Relaxed crystal structures

Ti2Si (I4/mcm), relaxed in PBEsol:
{"group": "I4/mcm", "cell": {"a": 6.085, "c": 4.903}, "sites": [["Ti", "8h", 0.1533, 0.6533, 0], ["Si", "4a", 0, 0, 0.25]]}

Hf3Zr2Si4 (P21/c), relaxed in r2SCAN:
{"group": "P2_1/c", "cell": {"a": 7.054, "b": 7.065, "c": 6.84, "beta": 108.41}, "sites": [["Hf", "2a", 0, 0, 0], ["Hf", "4e", 0.252, 0.1804, 0.7539], ["Zr", "4e", 0.3074, 0.6744, 0.9306], ["Si", "4e", 0.0134, 0.6243, 0.1284], ["Si", "4e", 0.4214, 0.0286, 0.1395]]}

Hf3Zr2Si4 (P41212), relaxed in r2SCAN:
{"group": "P4_12_12", "cell": {"a": 7.072, "c": 12.926}, "sites": [["Hf", "4a", 0.1746, 0.1746, 0], ["Hf", "8b", 0.001, 0.8523, 0.1235], ["Zr", "8b", 0.0015, 0.6519, 0.7159], ["Si", "8b", 0.0494, 0.2992, 0.813], ["Si", "8b", 0.1448, 0.7955, 0.9277]]}
